Relaxed surfaces of Pd7Te (Fm-3m)

Miller indices refer to the conventional cell with roughly a = 8.0 Å. A slab's termination, or an adsorbate's site, needn't be the most stable one. Unless it was free, the lattice is the bulk crystal's, which may come from another functional.

A (111) slab with OH added as an adsorbate (HOPd14Te2), relaxed in RPBE with the first 8 atoms held:
18
Lattice="5.7188 0 0 -2.8594 4.9526 0 0 0 21.284" pbc="T T F"
Pd -1.425 2.479 5.898
Pd 1.425 2.479 5.898
Pd 0 4.947 5.898
Te 0 0 5.97
Pd 1.43 0.825 8.225
Pd 4.289 0.825 8.225
Pd 0 3.302 8.225
Pd 2.859 3.302 8.225
Pd -1.429 4.175 10.484
Pd -0.041 1.634 10.559
Te 2.917 1.759 10.646
Pd 1.47 4.045 10.659
Pd 2.714 0.153 12.737
Pd 4.093 2.638 12.855
Pd 5.523 0.117 12.954
Pd 1.205 2.644 13.029
O 0.516 1.329 14.582
H 1.289 0.894 14.987
